Relaxed structures from a DFT study of B at the Σ9 (114)[1-10] symmetric tilt grain boundary in bcc Mo

They can include metastable forms and reference structures, such as a clean host or a free molecule. Learned potentials proposed many of the starting structures, and made any amorphous part.

A periodic cell (1 B and 144 Mo atoms), relaxed in r2SCAN with the first 20 atoms held:
145
Lattice="8.9117 0 0 0 9.4523 0 0 0 27.2938" pbc="T T T"
Mo 1.114 3.699 0.082
Mo 5.57 3.699 0.082
Mo 3.342 8.425 0.082
Mo 7.798 8.425 0.082
Mo 1.114 1.07 0.304
Mo 5.57 1.07 0.304
Mo 3.342 5.796 0.304
Mo 7.798 5.796 0.304
Mo 3.342 3.192 1.466
Mo 7.798 3.192 1.466
Mo 1.114 7.918 1.466
Mo 5.57 7.918 1.466
Mo 3.342 0.528 25.355
Mo 7.798 0.528 25.355
Mo 1.114 5.255 25.355
Mo 5.57 5.255 25.355
Mo 3.342 3.078 26.033
Mo 7.798 3.078 26.033
Mo 1.114 7.804 26.033
Mo 5.57 7.804 26.033
Mo 3.342 0.624 2.086
Mo 7.798 0.623 2.086
Mo 1.115 5.35 2.085
Mo 5.57 5.35 2.085
Mo 1.115 2.658 2.858
Mo 5.571 2.658 2.858
Mo 3.343 7.385 2.857
Mo 7.799 7.385 2.854
Mo 1.115 0.058 3.553
Mo 5.571 0.058 3.553
Mo 3.343 4.784 3.553
Mo 7.799 4.785 3.552
Mo 3.342 2.125 4.343
Mo 7.798 2.126 4.343
Mo 1.115 6.853 4.343
Mo 5.57 6.853 4.343
Mo 1.116 4.249 5.041
Mo 5.57 4.249 5.041
Mo 3.343 8.976 5.044
Mo 7.799 8.975 5.044
Mo 1.115 1.617 5.807
Mo 5.571 1.617 5.807
Mo 3.343 6.345 5.805
Mo 7.798 6.344 5.799
Mo 3.343 3.728 6.519
Mo 7.798 3.727 6.513
Mo 1.115 8.453 6.521
Mo 5.57 8.453 6.521
Mo 3.342 1.081 7.314
Mo 7.798 1.081 7.306
Mo 1.114 5.81 7.308
Mo 5.57 5.81 7.307
Mo 1.114 3.194 8.011
Mo 5.569 3.194 8.011
Mo 3.341 7.919 8.019
Mo 7.797 7.925 8.021
Mo 1.116 0.564 8.772
Mo 5.565 0.563 8.772
Mo 3.341 5.295 8.764
Mo 7.797 5.299 8.753
Mo 3.342 2.684 9.488
Mo 7.797 2.67 9.471
Mo 1.118 7.408 9.493
Mo 5.565 7.408 9.493
Mo 3.342 0.021 10.277
Mo 7.797 0.004 10.259
Mo 1.12 4.753 10.262
Mo 5.563 4.754 10.262
Mo 1.115 2.143 10.975
Mo 5.57 2.143 10.974
Mo 3.342 6.875 10.995
Mo 7.798 6.886 10.986
Mo 7.798 4.204 11.614
Mo 3.342 4.181 11.678
Mo 1.113 8.898 11.702
Mo 5.571 8.899 11.703
Mo 3.343 1.627 12.374
Mo 7.799 1.629 12.379
Mo 1.11 6.344 12.382
Mo 5.574 6.345 12.381
Mo 1.153 0.966 13.732
Mo 5.534 0.969 13.732
B 7.795 3.437 13.745
Mo 3.342 5.716 13.737
Mo 7.797 5.711 13.741
Mo 1.116 3.603 13.915
Mo 5.56 3.606 13.912
Mo 3.338 8.359 13.868
Mo 7.794 8.393 13.898
Mo 3.34 1.551 15.126
Mo 7.796 1.579 15.102
Mo 1.112 6.278 15.115
Mo 5.569 6.279 15.115
Mo 3.34 4.118 15.784
Mo 1.104 8.839 15.759
Mo 5.574 8.839 15.758
Mo 7.795 4.154 15.879
Mo 1.111 2.075 16.518
Mo 5.567 2.075 16.518
Mo 3.34 6.807 16.508
Mo 7.795 6.813 16.519
Mo 1.126 4.681 17.231
Mo 5.553 4.68 17.231
Mo 3.34 9.399 17.211
Mo 7.795 9.388 17.224
Mo 3.34 2.601 18.01
Mo 7.796 2.591 18.022
Mo 1.116 7.329 18.007
Mo 5.565 7.329 18.007
Mo 1.114 0.478 18.711
Mo 5.567 0.478 18.711
Mo 3.341 5.209 18.722
Mo 7.796 5.214 18.736
Mo 1.114 3.103 19.478
Mo 5.569 3.103 19.478
Mo 3.341 7.83 19.472
Mo 7.796 7.835 19.474
Mo 3.341 0.992 20.183
Mo 7.797 0.993 20.191
Mo 1.114 5.722 20.189
Mo 5.567 5.722 20.19
Mo 3.341 3.637 20.981
Mo 7.797 3.637 20.985
Mo 1.114 8.363 20.979
Mo 5.57 8.364 20.979
Mo 1.113 1.523 21.686
Mo 5.569 1.523 21.686
Mo 3.341 6.252 21.688
Mo 7.797 6.251 21.693
Mo 1.115 4.146 22.439
Mo 5.569 4.146 22.439
Mo 3.341 8.873 22.436
Mo 7.797 8.873 22.436
Mo 3.341 2.023 23.154
Mo 7.797 2.025 23.156
Mo 1.114 6.752 23.155
Mo 5.569 6.752 23.155
Mo 3.342 4.684 23.943
Mo 7.798 4.684 23.943
Mo 1.114 9.409 23.942
Mo 5.57 9.409 23.942
Mo 1.115 2.558 24.652
Mo 5.57 2.558 24.652
Mo 3.343 7.285 24.653
Mo 7.799 7.284 24.655

A periodic cell (1 B and 144 Mo atoms), relaxed in r2SCAN with the first 20 atoms held:
145
Lattice="8.9117 0 0 0 9.4523 0 0 0 27.2938" pbc="T T T"
Mo 1.114 3.699 0.082
Mo 5.57 3.699 0.082
Mo 3.342 8.425 0.082
Mo 7.798 8.425 0.082
Mo 1.114 1.07 0.304
Mo 5.57 1.07 0.304
Mo 3.342 5.796 0.304
Mo 7.798 5.796 0.304
Mo 3.342 3.192 1.466
Mo 7.798 3.192 1.466
Mo 1.114 7.918 1.466
Mo 5.57 7.918 1.466
Mo 3.342 0.528 25.355
Mo 7.798 0.528 25.355
Mo 1.114 5.255 25.355
Mo 5.57 5.255 25.355
Mo 3.342 3.078 26.033
Mo 7.798 3.078 26.033
Mo 1.114 7.804 26.033
Mo 5.57 7.804 26.033
Mo 3.342 0.615 2.083
Mo 7.797 0.616 2.083
Mo 1.113 5.342 2.082
Mo 5.57 5.342 2.083
Mo 1.115 2.643 2.855
Mo 5.57 2.644 2.855
Mo 3.343 7.37 2.854
Mo 7.798 7.37 2.855
Mo 1.115 0.039 3.552
Mo 5.57 0.039 3.553
Mo 3.342 4.765 3.552
Mo 7.799 4.765 3.552
Mo 3.343 2.103 4.337
Mo 7.798 2.102 4.337
Mo 1.115 6.83 4.336
Mo 5.571 6.829 4.337
Mo 1.115 4.222 5.035
Mo 5.571 4.221 5.036
Mo 3.344 8.947 5.036
Mo 7.798 8.947 5.036
Mo 1.114 1.582 5.802
Mo 5.57 1.583 5.803
Mo 3.343 6.31 5.803
Mo 7.797 6.31 5.804
Mo 3.342 3.689 6.514
Mo 7.797 3.69 6.513
Mo 1.114 8.416 6.514
Mo 5.57 8.416 6.516
Mo 3.342 1.039 7.297
Mo 7.797 1.039 7.297
Mo 1.114 5.769 7.293
Mo 5.569 5.766 7.296
Mo 1.113 3.149 8.001
Mo 5.569 3.145 8.006
Mo 3.342 7.873 8.005
Mo 7.796 7.873 8.005
Mo 1.113 0.508 8.774
Mo 5.569 0.509 8.774
Mo 3.344 5.234 8.773
Mo 7.794 5.234 8.773
Mo 3.343 2.623 9.473
Mo 7.795 2.624 9.472
Mo 1.113 7.346 9.475
Mo 5.569 7.35 9.48
Mo 1.113 4.693 10.242
Mo 5.569 4.695 10.259
Mo 3.345 9.416 10.261
Mo 7.793 9.417 10.261
Mo 1.113 2.074 10.935
Mo 5.569 2.088 10.968
Mo 3.342 6.814 10.956
Mo 7.797 6.813 10.956
Mo 3.351 4.122 11.717
Mo 7.788 4.123 11.717
Mo 1.114 8.839 11.716
Mo 5.57 8.84 11.721
Mo 3.347 1.533 12.356
Mo 7.793 1.533 12.355
Mo 1.114 6.285 12.356
Mo 5.57 6.272 12.37
Mo 1.114 3.578 13.295
Mo 5.567 3.634 13.55
Mo 3.344 8.355 13.503
Mo 7.792 8.355 13.505
Mo 1.115 0.964 13.735
Mo 7.781 5.75 13.743
Mo 3.362 5.75 13.743
Mo 5.572 0.999 13.75
Mo 3.359 1.594 15.097
Mo 7.782 1.595 15.096
Mo 1.114 6.314 15.102
Mo 5.571 6.345 15.113
B 1.112 4.096 15.34
Mo 3.334 4.168 15.789
Mo 7.803 4.17 15.79
Mo 1.113 8.89 15.786
Mo 5.569 8.89 15.789
Mo 1.114 2.133 16.485
Mo 5.569 2.134 16.488
Mo 3.342 6.861 16.503
Mo 7.795 6.861 16.504
Mo 3.344 0.007 17.2
Mo 7.795 0.007 17.199
Mo 5.569 4.731 17.213
Mo 1.113 4.793 17.392
Mo 3.343 2.656 18.007
Mo 7.796 2.657 18.007
Mo 1.113 7.405 18.005
Mo 5.57 7.39 18
Mo 1.114 0.532 18.723
Mo 5.569 0.53 18.715
Mo 3.365 5.261 18.738
Mo 7.774 5.261 18.738
Mo 1.113 3.132 19.493
Mo 5.569 3.14 19.469
Mo 3.343 7.876 19.471
Mo 7.796 7.876 19.471
Mo 3.343 1.027 20.177
Mo 7.796 1.027 20.177
Mo 1.114 5.773 20.22
Mo 5.569 5.76 20.186
Mo 3.343 3.669 20.982
Mo 7.797 3.67 20.982
Mo 1.114 8.398 20.983
Mo 5.57 8.395 20.98
Mo 1.114 1.553 21.693
Mo 5.571 1.554 21.685
Mo 3.344 6.282 21.692
Mo 7.796 6.282 21.692
Mo 1.114 4.17 22.442
Mo 5.57 4.17 22.436
Mo 3.343 8.898 22.435
Mo 7.797 8.898 22.435
Mo 3.343 2.042 23.151
Mo 7.798 2.042 23.151
Mo 1.114 6.773 23.162
Mo 5.57 6.77 23.156
Mo 3.343 4.698 23.945
Mo 7.799 4.698 23.946
Mo 1.115 9.425 23.945
Mo 5.571 9.425 23.944
Mo 1.115 2.567 24.657
Mo 5.571 2.568 24.654
Mo 3.344 7.294 24.654
Mo 7.798 7.295 24.654

A periodic cell (1 B and 144 Mo atoms), relaxed in r2SCAN with the first 20 atoms held:
145
Lattice="8.9117 0 0 0 9.4523 0 0 0 27.2938" pbc="T T T"
Mo 1.114 3.699 0.082
Mo 5.57 3.699 0.082
Mo 3.342 8.425 0.082
Mo 7.798 8.425 0.082
Mo 1.114 1.07 0.304
Mo 5.57 1.07 0.304
Mo 3.342 5.796 0.304
Mo 7.798 5.796 0.304
Mo 3.342 3.192 1.466
Mo 7.798 3.192 1.466
Mo 1.114 7.918 1.466
Mo 5.57 7.918 1.466
Mo 3.342 0.528 25.355
Mo 7.798 0.528 25.355
Mo 1.114 5.255 25.355
Mo 5.57 5.255 25.355
Mo 3.342 3.078 26.033
Mo 7.798 3.078 26.033
Mo 1.114 7.804 26.033
Mo 5.57 7.804 26.033
Mo 3.344 0.628 2.085
Mo 7.797 0.628 2.084
Mo 1.115 5.355 2.082
Mo 5.57 5.354 2.081
Mo 1.115 2.664 2.853
Mo 5.571 2.665 2.857
Mo 3.344 7.393 2.857
Mo 7.798 7.392 2.858
Mo 1.115 0.069 3.551
Mo 5.571 0.068 3.552
Mo 3.343 4.793 3.55
Mo 7.8 4.793 3.55
Mo 3.343 2.137 4.343
Mo 7.798 2.137 4.343
Mo 1.115 6.868 4.334
Mo 5.571 6.865 4.339
Mo 1.115 4.264 5.036
Mo 5.571 4.263 5.041
Mo 3.344 8.991 5.043
Mo 7.798 8.991 5.043
Mo 1.115 1.634 5.799
Mo 5.571 1.635 5.809
Mo 3.345 6.363 5.802
Mo 7.796 6.362 5.802
Mo 3.344 3.746 6.517
Mo 7.798 3.746 6.517
Mo 1.114 8.475 6.515
Mo 5.571 8.472 6.519
Mo 3.343 1.1 7.313
Mo 7.797 1.1 7.313
Mo 1.114 5.845 7.271
Mo 5.57 5.833 7.304
Mo 1.114 3.205 7.996
Mo 5.569 3.211 8.018
Mo 3.343 7.947 8.016
Mo 7.796 7.946 8.015
Mo 1.114 0.596 8.766
Mo 5.569 0.594 8.776
Mo 3.364 5.324 8.754
Mo 7.774 5.324 8.755
Mo 3.342 2.711 9.488
Mo 7.797 2.711 9.488
Mo 5.569 7.445 9.494
Mo 1.113 7.461 9.486
Mo 1.114 4.847 10.102
Mo 3.344 0.061 10.285
Mo 7.795 0.061 10.285
Mo 5.57 4.783 10.275
Mo 1.115 2.186 11.013
Mo 5.57 2.181 11.004
Mo 3.345 6.909 10.988
Mo 7.796 6.909 10.987
Mo 3.336 4.207 11.693
Mo 7.804 4.208 11.693
Mo 1.115 8.927 11.689
Mo 5.57 8.927 11.693
B 1.113 4.142 12.157
Mo 3.361 1.623 12.399
Mo 7.781 1.623 12.399
Mo 1.115 6.354 12.393
Mo 5.571 6.377 12.383
Mo 1.115 0.954 13.749
Mo 5.571 0.998 13.737
Mo 3.357 5.747 13.744
Mo 7.784 5.748 13.744
Mo 5.567 3.63 13.952
Mo 3.347 8.349 13.998
Mo 7.787 8.349 13.999
Mo 1.113 3.558 14.187
Mo 3.345 1.502 15.136
Mo 7.792 1.502 15.136
Mo 5.569 6.241 15.121
Mo 1.113 6.256 15.138
Mo 3.349 4.087 15.767
Mo 7.789 4.087 15.768
Mo 1.112 8.803 15.774
Mo 5.568 8.804 15.764
Mo 5.568 2.043 16.523
Mo 3.34 6.768 16.537
Mo 7.796 6.768 16.537
Mo 1.113 2.03 16.553
Mo 1.113 4.643 17.248
Mo 5.569 4.645 17.23
Mo 3.345 9.368 17.229
Mo 7.792 9.368 17.228
Mo 3.343 2.571 18.021
Mo 7.796 2.571 18.021
Mo 1.113 7.294 18.02
Mo 5.569 7.297 18.014
Mo 1.113 0.45 18.718
Mo 5.569 0.451 18.718
Mo 3.344 5.176 18.719
Mo 7.795 5.176 18.72
Mo 1.114 3.081 19.486
Mo 5.57 3.079 19.482
Mo 3.343 7.806 19.484
Mo 7.796 7.806 19.484
Mo 3.343 0.971 20.194
Mo 7.797 0.971 20.195
Mo 1.114 5.7 20.2
Mo 5.57 5.698 20.195
Mo 3.343 3.618 20.985
Mo 7.797 3.618 20.985
Mo 1.114 8.345 20.985
Mo 5.57 8.345 20.982
Mo 1.114 1.506 21.691
Mo 5.57 1.506 21.691
Mo 3.343 6.233 21.69
Mo 7.797 6.233 21.69
Mo 1.114 4.134 22.443
Mo 5.57 4.133 22.442
Mo 3.342 8.859 22.442
Mo 7.797 8.859 22.442
Mo 3.342 2.014 23.157
Mo 7.798 2.015 23.157
Mo 1.114 6.741 23.158
Mo 5.57 6.741 23.157
Mo 3.343 4.676 23.944
Mo 7.799 4.676 23.944
Mo 1.115 9.402 23.943
Mo 5.571 9.402 23.942
Mo 1.115 2.553 24.654
Mo 5.571 2.553 24.654
Mo 3.343 7.279 24.654
Mo 7.799 7.279 24.654

A periodic cell (1 B and 143 Mo atoms), relaxed in r2SCAN with the first 20 atoms held:
144
Lattice="8.9117 0 0 0 9.4523 0 0 0 27.2938" pbc="T T T"
Mo 1.114 3.699 0.082
Mo 5.57 3.699 0.082
Mo 3.342 8.425 0.082
Mo 7.798 8.425 0.082
Mo 1.114 1.07 0.304
Mo 5.57 1.07 0.304
Mo 3.342 5.796 0.304
Mo 7.798 5.796 0.304
Mo 3.342 3.192 1.466
Mo 7.798 3.192 1.466
Mo 1.114 7.918 1.466
Mo 5.57 7.918 1.466
Mo 3.342 0.528 25.355
Mo 7.798 0.528 25.355
Mo 1.114 5.255 25.355
Mo 5.57 5.255 25.355
Mo 3.342 3.078 26.033
Mo 7.798 3.078 26.033
Mo 1.114 7.804 26.033
Mo 5.57 7.804 26.033
Mo 3.343 0.629 2.104
Mo 7.798 0.629 2.107
Mo 1.114 5.356 2.102
Mo 5.57 5.355 2.103
Mo 1.113 2.673 2.879
Mo 5.573 2.673 2.88
Mo 3.343 7.399 2.879
Mo 7.798 7.397 2.882
Mo 1.114 0.075 3.576
Mo 5.572 0.076 3.576
Mo 3.342 4.798 3.578
Mo 7.799 4.795 3.586
Mo 3.342 2.147 4.375
Mo 7.798 2.147 4.378
Mo 1.112 6.873 4.367
Mo 5.571 6.873 4.367
Mo 1.114 4.271 5.082
Mo 5.571 4.272 5.081
Mo 3.342 8.999 5.076
Mo 7.798 9 5.085
Mo 3.342 6.368 5.848
Mo 1.112 1.648 5.851
Mo 5.571 1.648 5.852
Mo 7.799 6.366 5.852
Mo 7.797 3.75 6.586
Mo 3.341 3.752 6.566
Mo 1.111 8.489 6.561
Mo 5.574 8.488 6.56
Mo 1.109 5.846 7.345
Mo 5.573 5.847 7.343
Mo 3.342 1.117 7.352
Mo 7.797 1.125 7.375
Mo 1.109 3.234 8.079
Mo 5.572 3.234 8.077
Mo 3.341 7.959 8.055
Mo 7.797 7.984 8.089
Mo 1.089 0.621 8.831
Mo 5.592 0.62 8.832
Mo 3.34 5.326 8.826
Mo 7.797 5.354 8.835
Mo 3.341 2.71 9.535
Mo 1.115 7.454 9.518
Mo 5.569 7.455 9.517
Mo 7.797 2.777 9.677
Mo 3.343 0.063 10.29
Mo 1.091 4.783 10.335
Mo 5.586 4.784 10.324
Mo 7.798 0.153 10.427
Mo 3.344 6.908 11.017
Mo 7.8 6.987 11.039
Mo 1.129 2.17 11.073
Mo 5.559 2.17 11.07
B 7.788 4.717 11.167
Mo 3.342 4.172 11.734
Mo 1.143 8.895 11.723
Mo 5.545 8.887 11.729
Mo 3.348 1.605 12.421
Mo 5.534 6.34 12.37
Mo 1.165 6.353 12.376
Mo 7.803 2.987 12.59
Mo 7.807 5.548 13.514
Mo 1.012 1.044 13.626
Mo 5.692 1.046 13.621
Mo 3.35 5.753 13.734
Mo 7.799 8.32 13.864
Mo 3.35 8.406 13.937
Mo 1.234 3.638 13.994
Mo 5.462 3.638 13.998
Mo 7.806 1.538 14.983
Mo 3.347 1.507 15.085
Mo 1.075 6.238 15.054
Mo 5.623 6.238 15.053
Mo 1.107 8.83 15.644
Mo 5.587 8.831 15.641
Mo 7.802 4.104 15.691
Mo 3.348 4.106 15.75
Mo 7.803 6.764 16.434
Mo 1.105 2.047 16.459
Mo 5.589 2.045 16.456
Mo 3.348 6.798 16.472
Mo 7.803 9.366 17.147
Mo 1.118 4.653 17.174
Mo 5.576 4.654 17.174
Mo 3.348 9.38 17.159
Mo 7.803 2.575 17.933
Mo 1.119 7.307 17.95
Mo 5.576 7.308 17.949
Mo 3.348 2.575 17.967
Mo 1.115 0.455 18.653
Mo 5.578 0.455 18.653
Mo 3.347 5.19 18.681
Mo 7.802 5.187 18.665
Mo 1.115 3.086 19.43
Mo 5.579 3.085 19.429
Mo 3.347 7.817 19.43
Mo 7.802 7.814 19.421
Mo 3.347 0.978 20.145
Mo 7.802 0.975 20.146
Mo 1.117 5.708 20.148
Mo 5.575 5.708 20.149
Mo 3.346 3.624 20.946
Mo 7.802 3.621 20.94
Mo 1.119 8.348 20.941
Mo 5.575 8.349 20.941
Mo 1.116 1.509 21.65
Mo 5.575 1.509 21.651
Mo 3.346 6.24 21.659
Mo 7.801 6.236 21.654
Mo 1.118 4.136 22.413
Mo 5.573 4.136 22.413
Mo 3.345 8.864 22.411
Mo 7.802 8.862 22.407
Mo 3.344 2.015 23.135
Mo 7.8 2.015 23.133
Mo 1.117 6.744 23.132
Mo 5.572 6.744 23.133
Mo 3.345 4.677 23.924
Mo 7.8 4.677 23.921
Mo 1.115 9.403 23.922
Mo 5.573 9.402 23.922
Mo 1.115 2.554 24.634
Mo 5.573 2.553 24.635
Mo 3.344 7.281 24.638
Mo 7.8 7.28 24.639

A slab (143 Mo atoms), relaxed in r2SCAN with the first 20 atoms held:
143
Lattice="8.9117 0 0 0 9.4523 0 0 0 38.85" pbc="T T F"
Mo 3.34 0.533 18.124
Mo 7.796 0.533 18.124
Mo 1.112 5.259 18.124
Mo 5.568 5.259 18.124
Mo 3.34 3.082 18.81
Mo 7.796 3.082 18.81
Mo 1.112 7.808 18.81
Mo 5.568 7.808 18.81
Mo 1.112 3.729 20.151
Mo 5.568 3.729 20.151
Mo 3.34 8.455 20.151
Mo 7.796 8.455 20.151
Mo 1.112 1.107 20.379
Mo 5.568 1.107 20.379
Mo 3.34 5.833 20.379
Mo 7.796 5.833 20.379
Mo 3.34 3.213 21.535
Mo 7.796 3.213 21.535
Mo 1.112 7.939 21.535
Mo 5.568 7.939 21.535
Mo 1.112 1.049 6.497
Mo 5.568 1.049 6.497
Mo 3.34 5.775 6.497
Mo 7.796 5.775 6.497
Mo 1.11 3.508 7.137
Mo 5.566 3.508 7.137
Mo 3.338 8.234 7.136
Mo 7.794 8.234 7.136
Mo 3.338 1.495 7.759
Mo 7.794 1.495 7.759
Mo 1.11 6.221 7.759
Mo 5.566 6.221 7.759
Mo 3.34 4.135 8.454
Mo 7.795 4.135 8.454
Mo 1.112 8.862 8.454
Mo 5.567 8.862 8.454
Mo 1.111 2.074 9.287
Mo 5.567 2.074 9.287
Mo 3.339 6.801 9.287
Mo 7.795 6.801 9.287
Mo 1.11 4.682 10.006
Mo 5.566 4.682 10.006
Mo 3.338 9.408 10.006
Mo 7.794 9.408 10.006
Mo 3.339 2.569 10.75
Mo 7.795 2.569 10.75
Mo 1.111 7.295 10.75
Mo 5.567 7.295 10.75
Mo 1.111 0.455 11.474
Mo 5.567 0.455 11.474
Mo 3.339 5.181 11.473
Mo 7.795 5.181 11.473
Mo 1.112 3.088 12.248
Mo 5.568 3.088 12.248
Mo 3.34 7.814 12.248
Mo 7.795 7.814 12.248
Mo 3.339 0.99 12.961
Mo 7.795 0.99 12.961
Mo 1.111 5.716 12.961
Mo 5.567 5.716 12.961
Mo 3.34 3.627 13.724
Mo 7.795 3.628 13.724
Mo 1.112 8.354 13.724
Mo 5.567 8.354 13.724
Mo 1.112 1.516 14.448
Mo 5.568 1.516 14.448
Mo 3.34 6.242 14.447
Mo 7.796 6.242 14.447
Mo 1.112 4.141 15.204
Mo 5.569 4.14 15.204
Mo 3.34 8.867 15.204
Mo 7.796 8.867 15.204
Mo 3.341 2.019 15.926
Mo 7.797 2.019 15.926
Mo 1.113 6.745 15.926
Mo 5.569 6.745 15.926
Mo 3.341 4.676 16.702
Mo 7.797 4.676 16.703
Mo 1.113 9.402 16.703
Mo 5.569 9.402 16.703
Mo 1.113 2.556 17.425
Mo 5.569 2.556 17.425
Mo 3.341 7.282 17.423
Mo 7.797 7.282 17.424
Mo 3.34 0.648 22.17
Mo 7.796 0.648 22.167
Mo 1.114 5.375 22.16
Mo 5.567 5.375 22.161
Mo 1.113 2.685 22.932
Mo 5.569 2.685 22.931
Mo 3.341 7.411 22.925
Mo 7.797 7.41 22.93
Mo 1.114 0.085 23.628
Mo 5.567 0.085 23.627
Mo 3.341 4.811 23.638
Mo 7.796 4.81 23.636
Mo 3.34 2.156 24.424
Mo 7.796 2.155 24.421
Mo 1.11 6.883 24.421
Mo 5.568 6.883 24.421
Mo 1.11 4.281 25.126
Mo 5.57 4.281 25.127
Mo 3.339 9.003 25.141
Mo 7.795 9.007 25.131
Mo 1.11 1.65 25.883
Mo 5.569 1.65 25.883
Mo 3.339 6.374 25.87
Mo 7.795 6.376 25.884
Mo 3.339 3.748 26.613
Mo 7.795 3.755 26.607
Mo 1.115 8.486 26.598
Mo 5.563 8.487 26.598
Mo 3.339 1.117 27.396
Mo 7.795 1.12 27.383
Mo 1.116 5.844 27.382
Mo 5.563 5.844 27.382
Mo 1.123 3.236 28.084
Mo 5.555 3.237 28.085
Mo 3.338 7.966 28.122
Mo 7.795 7.955 28.099
Mo 5.567 0.628 28.85
Mo 3.338 5.358 28.827
Mo 1.109 0.629 28.851
Mo 7.794 5.341 28.853
Mo 3.339 2.714 29.632
Mo 7.795 2.724 29.571
Mo 1.116 7.463 29.562
Mo 5.563 7.463 29.562
Mo 7.795 0.046 30.377
Mo 3.339 0.053 30.396
Mo 1.124 4.808 30.399
Mo 5.555 4.807 30.398
Mo 1.048 2.131 31.023
Mo 5.63 2.133 31.023
Mo 3.34 6.854 31.108
Mo 7.795 6.898 31.094
Mo 3.339 4.221 31.624
Mo 7.795 4.175 31.715
Mo 1.111 8.919 31.693
Mo 5.569 8.918 31.693
Mo 7.795 1.72 32.35
Mo 1.091 6.434 32.345
Mo 5.59 6.436 32.345

A slab (1 B and 143 Mo atoms), relaxed in r2SCAN with the first 20 atoms held:
144
Lattice="8.9117 0 0 0 9.4523 0 0 0 38.85" pbc="T T F"
Mo 3.34 0.533 18.124
Mo 7.796 0.533 18.124
Mo 1.112 5.259 18.124
Mo 5.568 5.259 18.124
Mo 3.34 3.082 18.81
Mo 7.796 3.082 18.81
Mo 1.112 7.808 18.81
Mo 5.568 7.808 18.81
Mo 1.112 3.729 20.151
Mo 5.568 3.729 20.151
Mo 3.34 8.455 20.151
Mo 7.796 8.455 20.151
Mo 1.112 1.107 20.379
Mo 5.568 1.107 20.379
Mo 3.34 5.833 20.379
Mo 7.796 5.833 20.379
Mo 3.34 3.213 21.536
Mo 7.796 3.213 21.536
Mo 1.112 7.939 21.536
Mo 5.568 7.939 21.536
Mo 1.112 1.049 6.498
Mo 5.568 1.049 6.498
Mo 3.339 5.775 6.498
Mo 7.795 5.775 6.498
Mo 1.11 3.507 7.137
Mo 5.566 3.507 7.137
Mo 3.338 8.233 7.137
Mo 7.794 8.233 7.137
Mo 3.338 1.495 7.76
Mo 7.794 1.495 7.76
Mo 1.11 6.221 7.76
Mo 5.566 6.221 7.76
Mo 3.339 4.135 8.455
Mo 7.795 4.135 8.455
Mo 1.111 8.861 8.455
Mo 5.567 8.861 8.455
Mo 1.111 2.074 9.287
Mo 5.567 2.074 9.287
Mo 3.339 6.8 9.287
Mo 7.795 6.8 9.287
Mo 1.11 4.682 10.006
Mo 5.566 4.682 10.006
Mo 3.338 9.408 10.006
Mo 7.794 9.408 10.006
Mo 3.339 2.569 10.75
Mo 7.795 2.569 10.75
Mo 1.111 7.295 10.75
Mo 5.567 7.295 10.75
Mo 1.111 0.454 11.474
Mo 5.567 0.454 11.474
Mo 3.339 5.181 11.474
Mo 7.795 5.181 11.474
Mo 1.111 3.088 12.248
Mo 5.567 3.088 12.248
Mo 3.34 7.814 12.248
Mo 7.795 7.814 12.248
Mo 3.339 0.99 12.962
Mo 7.795 0.99 12.962
Mo 1.111 5.716 12.962
Mo 5.567 5.716 12.962
Mo 3.34 3.627 13.724
Mo 7.795 3.628 13.724
Mo 1.112 8.354 13.724
Mo 5.567 8.354 13.724
Mo 1.112 1.516 14.448
Mo 5.568 1.516 14.448
Mo 3.34 6.242 14.448
Mo 7.795 6.242 14.448
Mo 1.112 4.14 15.205
Mo 5.568 4.14 15.205
Mo 3.34 8.867 15.204
Mo 7.796 8.867 15.204
Mo 3.341 2.019 15.927
Mo 7.796 2.019 15.926
Mo 1.113 6.745 15.926
Mo 5.569 6.745 15.926
Mo 3.341 4.676 16.703
Mo 7.797 4.676 16.703
Mo 1.113 9.402 16.703
Mo 5.569 9.402 16.703
Mo 1.113 2.556 17.425
Mo 5.569 2.556 17.425
Mo 3.341 7.282 17.424
Mo 7.797 7.282 17.424
Mo 3.34 0.646 22.167
Mo 7.796 0.646 22.167
Mo 1.111 5.374 22.163
Mo 5.569 5.373 22.163
Mo 1.113 2.684 22.932
Mo 5.569 2.684 22.932
Mo 3.341 7.41 22.926
Mo 7.797 7.409 22.931
Mo 1.113 0.083 23.628
Mo 5.568 0.083 23.628
Mo 3.341 4.811 23.629
Mo 7.796 4.809 23.63
Mo 3.34 2.155 24.421
Mo 7.795 2.154 24.422
Mo 1.11 6.881 24.422
Mo 5.568 6.881 24.422
Mo 1.109 4.278 25.129
Mo 5.57 4.278 25.13
Mo 3.34 9.002 25.136
Mo 7.795 9.004 25.135
Mo 1.109 1.644 25.884
Mo 5.57 1.645 25.884
Mo 3.339 6.372 25.873
Mo 7.795 6.373 25.886
Mo 3.34 3.757 26.59
Mo 7.795 3.752 26.601
Mo 1.112 8.479 26.596
Mo 5.566 8.479 26.596
Mo 3.339 1.104 27.378
Mo 7.795 1.111 27.392
Mo 1.11 5.837 27.386
Mo 5.569 5.838 27.386
Mo 1.104 3.233 28.095
Mo 5.574 3.233 28.095
Mo 3.339 7.955 28.1
Mo 7.795 7.952 28.106
Mo 3.339 5.364 28.836
Mo 1.109 0.627 28.854
Mo 5.567 0.627 28.853
Mo 7.793 5.344 28.857
Mo 3.339 2.743 29.506
Mo 7.795 2.732 29.568
Mo 1.109 7.466 29.564
Mo 5.569 7.466 29.564
Mo 3.338 0.063 30.393
Mo 7.795 0.071 30.416
Mo 1.125 4.791 30.403
Mo 5.553 4.79 30.403
Mo 1.137 2.136 31.088
Mo 5.54 2.137 31.087
Mo 3.339 6.853 31.096
Mo 7.795 6.889 31.097
B 3.339 1.886 31.695
Mo 3.339 4.104 31.671
Mo 7.794 4.151 31.706
Mo 1.124 8.885 31.712
Mo 5.553 8.884 31.712
Mo 1.118 6.434 32.347
Mo 5.56 6.437 32.347
Mo 7.794 1.7 32.361
